Relaxed surfaces of LaPt2Al3 (P6/mmm)

Miller indices refer to the conventional cell with roughly a = 5.5 Å, c = 4.2 Å. A slab's termination, or an adsorbate's site, needn't be the most stable one. Unless it was free, the lattice is the bulk crystal's, which may come from another functional.

A (10-10) slab (9 Al, 3 La and 6 Pt atoms), relaxed in r2SCAN with the first 6 atoms held:
18
Lattice="4.1885 0 0 0 5.5436 0 0 0 28.4425" pbc="T T F"
Pt 0 0 12.621
Al 2.094 1.386 13.421
Al 2.094 4.158 13.421
Pt 0 2.772 14.221
La 0 0 15.822
Al 2.094 2.772 15.822
Pt 0 2.772 8.289
Al 2.094 1.366 8.473
Al 2.094 4.177 8.473
Pt 0 0 8.99
Al 2.094 0 10.963
La 0 2.772 11.081
Pt 0 2.772 17.396
Al 2.094 1.4 18.233
Al 2.094 4.143 18.233
Pt 0 0 19.012
La 0 2.772 20.509
Al 2.094 0 20.553

A (11-20) slab (15 Al, 5 La and 10 Pt atoms), relaxed in r2SCAN:
30
Lattice="4.1885 0 0 0 9.6019 0 0 0 29.4991" pbc="T T F"
Al 2.094 7.137 8.02
Al 2.094 0.081 9.056
Pt 0 8.119 9.051
La 0 4.841 9.211
Pt 0 1.489 9.493
Al 2.094 2.457 10.528
Al 2.094 7.217 10.637
Al 2.094 4.8 11.925
Pt 0 3.213 11.975
Pt 0 6.324 12.03
La 0 9.545 11.991
Al 2.094 2.385 13.347
Al 2.094 7.226 13.346
Pt 0 1.612 14.75
La 0 4.793 14.75
Pt 0 7.961 14.75
Al 2.094 9.599 14.75
Al 2.094 2.385 16.152
Al 2.094 7.226 16.153
Pt 0 3.213 17.524
Pt 0 6.324 17.469
La 0 9.545 17.508
Al 2.094 4.8 17.574
Al 2.094 7.217 18.862
Al 2.094 2.457 18.971
Pt 0 1.489 20.006
La 0 4.841 20.288
Al 2.094 0.081 20.443
Pt 0 8.119 20.448
Al 2.094 7.137 21.479

A (11-21) slab (30 Al, 10 La and 20 Pt atoms), relaxed in r2SCAN:
60
Lattice="6.948 0 0 -0.6267 13.8819 0 0 0 27.1975" pbc="T T F"
Al -0.061 13.377 8.115
La 4.79 2.121 8.92
La 4.373 9.04 8.931
Al 1.249 2.016 8.995
Al 4.652 5.57 9.023
Al 0.941 8.952 8.993
Pt -0.393 11.124 9.028
Al 4.389 12.559 8.967
Pt 2.361 6.795 9.142
Pt 2.158 13.788 9.07
Pt -0.069 4.262 9.173
Al 2.361 4.357 9.958
Al 2.022 11.363 9.996
Pt 2.598 2.045 11.245
Pt 4.372 11.213 11.214
Al 0.172 3.1 11.316
Pt 4.668 4.273 11.3
La 0.007 6.633 11.261
Al 3.512 6.655 11.295
Pt 2.244 9.038 11.274
Al -0.155 10.102 11.307
Al 3.208 13.557 11.337
La -0.309 13.584 11.401
Al 4.583 8.909 12.428
Al 4.904 1.949 12.464
Al 2.68 0.76 13.604
Pt 0.322 1.942 13.634
La 2.525 4.228 13.599
Al 5.999 4.228 13.599
Pt 4.728 6.514 13.563
Al 2.37 7.695 13.593
Pt 0.009 8.843 13.56
La 2.212 11.169 13.599
Al 5.686 11.169 13.599
Pt 4.414 13.495 13.638
Al 0.146 6.507 14.734
Al -0.16 13.429 14.769
La 4.732 8.754 15.796
Al 1.538 1.801 15.903
La 5.043 1.823 15.937
Pt 0.382 4.183 15.897
Al 4.878 5.356 15.881
Al 1.215 8.781 15.861
Al 4.578 12.235 15.891
Pt 2.179 13.3 15.923
Pt 2.452 6.411 15.953
Pt 0.052 11.124 15.984
Al 2.689 4.099 17.24
Al 2.401 10.974 17.202
Pt 5.119 4.194 18.024
Pt 2.689 1.661 18.056
Pt 2.265 8.55 18.127
Al 0.397 2.886 18.174
Al 3.801 6.44 18.203
Al 0.034 9.779 18.23
Pt 4.817 11.214 18.17
Al 3.482 13.386 18.205
La 0.26 6.335 18.277
La 0.05 13.298 18.266
Al 4.484 8.961 19.083

A (20-21) slab (30 Al, 10 La and 20 Pt atoms), relaxed in r2SCAN:
60
Lattice="10.0452 0 0 -3.0594 10.6568 0 0 0 26.0534" pbc="T T F"
La 6.887 10.646 7.975
Al 1.089 3.045 8.834
Pt 3.677 3.938 8.836
Pt 1.971 9.234 8.793
Al 6.796 0.48 8.855
Al 6.129 3.194 8.899
Al 5.36 5.884 8.923
Al 4.497 8.533 8.874
Al -0.553 8.611 8.852
Pt 8.534 2.404 9.201
Pt 7 7.83 9.191
La 3.479 1.015 9.845
La 1.972 6.323 9.79
Pt 7.07 4.906 10.562
Pt 5.452 10.225 10.672
Al 0.26 1.494 10.92
Al -0.548 4.13 10.853
Al -1.359 6.855 10.889
Al -2.068 9.526 10.928
Al 2.961 9.493 10.997
Al 4.594 4.212 11.072
Pt 1.961 3.506 11.266
Pt 0.433 8.715 11.312
La 6.994 1.994 12.014
La 5.448 7.351 12.032
Pt 0.46 5.89 12.489
Pt 1.988 0.566 12.674
Al 3.711 2.51 12.992
Al 2.945 5.171 13.027
Al 7.967 5.171 13.027
Al 1.415 10.499 13.027
Al 6.438 10.499 13.027
Al 2.179 7.832 13.062
Pt 3.902 9.776 13.379
Pt 5.43 4.452 13.565
La 0.442 2.991 14.021
La -1.104 8.348 14.039
Pt 5.456 1.627 14.741
Pt 3.929 6.836 14.787
Al 1.296 6.13 14.982
Al 2.929 0.85 15.056
Al 7.958 0.816 15.125
Al 5.63 8.849 15.133
Al 7.249 3.487 15.165
Al 6.437 6.213 15.201
Pt 0.438 0.117 15.381
Pt -1.18 5.436 15.491
La 2.411 9.327 16.208
La 3.917 4.019 16.263
Pt 8.934 2.512 16.862
Pt 7.401 7.938 16.853
Al 0.53 4.458 17.13
Al 6.443 1.732 17.201
Al 1.393 1.809 17.18
Pt 2.213 6.404 17.217
Al -0.239 7.148 17.155
Al 4.801 7.297 17.219
Al -0.906 9.863 17.198
Pt 3.919 1.109 17.26
La 5.988 10.353 18.078
